Relaxed point defects in CuScTe2 (C2/m)

Each is one defect in a periodic cell, named by the atoms that it adds and removes. Nearby atoms may have rearranged, and its site needn't be the most stable one. Unless it was free, the lattice is the bulk crystal's, which may come from another functional.

Sc in place of one Te atom (Cu12Sc13Te23, charge +5), loosely relaxed in r2SCAN+rVV10:
48
Lattice="4.2894 -6.2118 6.4029 4.2894 6.2118 6.4029 -10.8092 -6.2118 6.3787" pbc="T T T"
Cu -0.171 0.017 1.805
Sc 1.537 -2.246 4.629
Te -4.089 -2.104 4.592
Sc 1.545 2.241 4.628
Sc -6.227 -4.202 4.773
Te -0.658 -4.049 5.116
Te 1.764 -6.216 7.577
Te -5.687 -4.156 7.626
Te 1.829 -1.98 7.57
Te 1.829 1.972 7.562
Sc -0.119 -4.026 7.934
Te 5.353 -0.006 8.094
Sc -7.739 -6.215 8.208
Te -2.208 -6.213 8.158
Te 5.306 -4.079 8.227
Te -2.241 -1.989 8.16
Te 5.286 4.089 8.233
Sc -0.06 -0.001 8.44
Cu -3.536 -8.271 9.006
Cu -3.518 -4.149 9.004
Cu 4.009 -1.997 8.986
Cu 4.006 1.983 8.981
Cu -3.597 0.007 9.174
Cu 0.138 -6.223 9.563
Cu 1.495 -2.034 10.12
Cu 1.499 2.017 10.108
Cu -6.147 -8.261 10.157
Cu -6.156 -4.169 10.158
Te -7.311 -10.41 11.009
Sc -2.203 -6.217 11.041
Te 0.213 -4.126 10.993
Te -7.303 -2.011 11.007
Sc 5.582 0 10.998
Te -7.448 -6.22 11.072
Sc -1.933 -2.022 11.169
Te 0.275 -0.006 11.194
Te -3.961 -8.382 11.536
Te -3.961 -4.049 11.533
Te 3.637 -2.168 11.519
Te -3.92 -0.005 11.669
Sc 1.017 -6.223 12.705
Te -1.478 -6.214 14
Te -1.406 -2.064 14.021
Sc 4.17 -2.198 14.338
Sc -3.429 -8.341 14.504
Sc -3.44 -4.086 14.501
Te 2.044 -4.22 14.559
Cu -1.693 -6.2 16.566

Sc in place of one Te atom (Cu12Sc13Te23, charge -1), relaxed in r2SCAN+rVV10:
48
Lattice="4.2894 -6.2118 6.4029 4.2894 6.2118 6.4029 -10.8092 -6.2118 6.3787" pbc="T T T"
Cu -0.263 -0.009 2.661
Sc -6.339 -4.138 4.625
Te -4.206 -2.102 4.581
Sc 1.372 -1.995 4.57
Sc 1.368 1.995 4.561
Te -0.702 -4.095 5.183
Te -0.721 -0.004 5.178
Te 1.833 -2.009 7.53
Te 1.843 1.997 7.532
Te 1.783 -6.212 7.662
Te -5.84 -4.208 7.656
Te -2.308 -6.211 8.105
Te 5.256 -4.161 8.093
Sc -0.22 -4.127 8.117
Te -2.323 -2.07 8.132
Sc -0.253 -0.003 8.107
Te 5.264 4.149 8.101
Te 5.267 -0.003 8.253
Sc -7.745 -6.21 8.827
Cu -3.621 -8.29 8.975
Cu -3.619 -4.129 8.977
Cu 3.954 -2.157 9.035
Cu -3.617 -0.004 9.026
Cu 3.959 2.147 9.046
Cu 1.447 -2.056 10.109
Cu 1.455 2.059 10.11
Cu 1.371 -6.198 10.212
Cu -6.564 -8.136 10.319
Cu -6.56 -4.274 10.295
Te -7.462 -10.453 10.979
Sc -2.055 -6.214 10.985
Te 0.068 -4.102 10.989
Sc -2.054 -2.068 11.03
Te -7.452 -1.967 10.977
Te 0.088 -0.002 10.986
Sc 5.524 -0.005 11.146
Te -4.119 -8.235 11.504
Te -4.123 -4.191 11.506
Te 3.585 -2.124 11.574
Te -3.958 0.001 11.587
Sc -6.954 -6.196 12.027
Te -1.49 -6.212 13.916
Te -1.558 -2.002 14.065
Sc -3.439 -8.321 14.518
Sc -3.44 -4.11 14.522
Te 1.964 -4.14 14.537
Sc 4.075 -2.087 14.517
Cu -1.748 -6.201 16.465

Sc in place of one Te atom (Cu12Sc13Te23, charge +2, atomic moments summing to 0.6 μB), relaxed in r2SCAN+rVV10:
48
Lattice="4.2894 -6.2118 6.4029 4.2894 6.2118 6.4029 -10.8092 -6.2118 6.3787" pbc="T T T"
Te -4.081 -2.022 4.435
Sc -6.246 -4.181 4.625
Sc 1.387 -2.143 4.561
Sc 1.392 2.138 4.554
Te -0.7 -4.083 5.069
Cu -0.562 -0.001 5.25
Sc -3.131 -0.001 6.272
Te 1.956 -6.213 7.491
Te -5.755 -4.132 7.512
Te 1.795 -2.069 7.501
Te 1.786 2.066 7.5
Sc -0.094 -4.254 7.928
Te -2.293 -6.213 8.027
Sc -7.756 -6.215 8.113
Te -2.252 -2.064 8.113
Sc -0.107 -0.007 8.142
Te 5.273 -0.007 8.084
Te 5.222 -4.215 8.162
Te 5.215 4.212 8.17
Cu -3.611 -8.264 8.925
Cu -3.608 -4.165 8.924
Cu 3.998 -2.088 8.928
Cu 3.99 2.07 8.912
Cu -3.672 0.011 9.041
Cu 1.884 -6.219 10.043
Cu 1.435 2.03 10.048
Cu -6.112 -8.261 10.07
Cu -6.112 -4.17 10.067
Cu 1.449 -2.036 10.05
Te 0.216 -4.196 10.824
Te -7.392 -10.35 10.928
Sc -2.014 -6.209 10.89
Te -7.386 -2.079 10.927
Te -7.429 -6.216 10.985
Sc -1.957 -2.043 11.027
Te 0.177 -0.008 10.995
Sc 5.588 -0.005 10.974
Te -3.924 -8.304 11.468
Te -3.93 -4.12 11.469
Te 3.589 -2.138 11.482
Te -3.954 -0.007 11.547
Te -1.533 -6.211 13.921
Te -1.468 -2.083 13.914
Sc 4.198 -1.956 14.34
Sc -3.544 -8.376 14.454
Sc -3.548 -4.054 14.454
Te 2.049 -4.149 14.509
Cu -1.82 -6.211 16.496

Sc in place of one Cu atom (Cu11Sc13Te24, charge +2), relaxed in r2SCAN+rVV10:
48
Lattice="4.2894 -6.2118 6.4029 4.2894 6.2118 6.4029 -10.8092 -6.2118 6.3787" pbc="T T T"
Sc -0.363 0.004 2.476
Sc -6.288 -4.151 4.631
Te -4.207 -2.083 4.642
Sc 1.346 -2.181 4.718
Sc 1.348 2.183 4.711
Te -0.743 -4.133 5.179
Te -0.73 -0.002 5.158
Te 1.547 -6.208 7.576
Te -5.766 -4.097 7.609
Te 1.712 -2.073 7.614
Te 1.714 2.074 7.607
Sc -7.605 -6.214 8.146
Te -2.356 -6.212 8.125
Te -2.37 -2.045 8.148
Te 5.182 0.006 8.104
Sc -0.339 -4.07 8.192
Te 5.324 -4.032 8.151
Sc -0.268 -0.001 8.21
Te 5.318 4.034 8.152
Cu -3.595 -8.279 9.034
Cu -3.602 -4.15 9.028
Cu 3.859 -2.039 9.039
Cu 3.856 2.04 9.04
Cu -3.602 0.005 9.087
Cu -6.152 -8.284 10.173
Cu 1.326 -6.215 10.183
Cu -6.151 -4.153 10.165
Cu 1.384 -2.071 10.173
Cu 1.369 2.074 10.158
Sc 5.483 0.003 10.934
Te -7.431 -10.403 11.002
Te -7.464 -6.217 11.024
Sc -2.008 -6.211 10.992
Te 0.087 -4.13 11.045
Sc -1.996 -2.062 11.035
Te -7.425 -2.029 10.997
Te 0.111 0 11.05
Te -3.972 -8.287 11.573
Te -3.974 -4.136 11.572
Te 3.559 -2.078 11.582
Te -3.972 -0.002 11.619
Te -1.429 -6.208 13.975
Te -1.471 -2.114 14.016
Sc -3.406 -8.189 14.505
Sc -3.406 -4.229 14.509
Te 1.928 -4.164 14.547
Sc 3.958 -2.138 14.593
Cu -1.796 -6.214 16.519

One interstitial Cu atom (Cu25Sc24Te48, charge +1), relaxed in r2SCAN+rVV10:
97
Lattice="3.2599 12.4236 -6.3908 -3.2599 12.4236 6.3908 15.0987 0 0.0242" pbc="T T T"
Te 8.269 10.343 -5.151
Te 15.804 12.418 -5.154
Te 8.255 14.496 -5.15
Te 4.186 10.336 -4.618
Sc 13.835 10.346 -4.589
Te 11.712 12.426 -4.62
Sc 13.838 14.496 -4.592
Sc 6.302 12.352 -4.513
Te 4.098 14.494 -4.525
Cu 2.884 8.278 -3.733
Cu 10.44 10.354 -3.721
Cu 2.86 12.361 -3.745
Cu 10.465 14.496 -3.709
Cu 2.862 16.631 -3.746
Cu 7.932 6.215 -2.606
Cu 15.477 8.28 -2.6
Cu 7.942 10.357 -2.59
Cu 15.47 12.422 -2.598
Cu 7.919 14.494 -2.595
Cu 15.471 16.565 -2.599
Cu 7.942 18.63 -2.59
Sc 4.567 6.242 -1.757
Sc 12.071 12.42 -1.756
Sc 12.071 16.569 -1.756
Te 6.638 4.143 -1.749
Sc 12.07 4.144 -1.747
Te 14.181 6.214 -1.723
Te 6.647 8.286 -1.732
Sc 12.072 8.281 -1.745
Sc 4.518 10.343 -1.739
Te 14.188 10.35 -1.725
Te 6.645 12.413 -1.688
Sc 4.539 14.494 -1.679
Te 14.184 14.495 -1.733
Te 6.645 16.575 -1.689
Sc 4.516 18.646 -1.739
Te 14.189 18.636 -1.723
Te 6.646 20.701 -1.732
Sc 12.071 20.707 -1.745
Te 2.517 4.231 -1.249
Te 10.093 6.212 -1.178
Te 2.551 8.274 -1.188
Te 10.105 10.35 -1.174
Te 2.548 12.421 -1.194
Te 10.091 14.495 -1.183
Te 2.548 16.568 -1.194
Te 10.103 18.637 -1.174
Te 2.55 20.716 -1.188
Cu 2.63 2.072 0.07
Te 12.545 4.148 1.235
Te 5.007 6.226 1.24
Te 12.561 8.281 1.24
Te 5.014 10.352 1.228
Te 12.552 12.425 1.216
Te 5.011 14.494 1.245
Te 12.553 16.564 1.217
Te 5.013 18.64 1.23
Te 12.561 20.706 1.24
Te 0.929 14.494 1.693
Te 8.452 4.142 1.769
Te 0.926 6.233 1.772
Sc 10.576 6.219 1.803
Sc 3.039 8.295 1.786
Te 8.462 8.284 1.781
Sc 10.582 10.349 1.799
Te 0.92 10.353 1.777
Sc 3.038 12.407 1.767
Te 8.466 12.423 1.785
Sc 10.58 14.495 1.795
Sc 3.038 16.582 1.766
Te 8.464 16.566 1.783
Te 0.923 18.638 1.778
Sc 10.582 18.638 1.801
Sc 3.039 20.697 1.786
Te 8.461 20.705 1.781
Sc 3.04 4.215 1.877
Cu -0.37 12.455 2.595
Cu -0.367 16.537 2.594
Cu 7.18 6.213 2.669
Cu -0.376 8.29 2.658
Cu 7.178 10.354 2.667
Cu 7.182 14.494 2.669
Cu 7.178 18.636 2.667
Cu 12.217 8.281 3.79
Cu 4.67 10.347 3.783
Cu 12.189 12.421 3.752
Cu 4.676 14.492 3.802
Cu 12.191 16.566 3.752
Sc 1.333 14.494 4.514
Sc 1.306 10.323 4.634
Te 3.377 12.42 4.644
Sc 8.81 12.42 4.645
Te 10.922 10.35 4.665
Te 10.931 14.494 4.663
Te -0.744 12.336 5.143
Te 6.831 10.352 5.212
Te 6.84 14.494 5.215
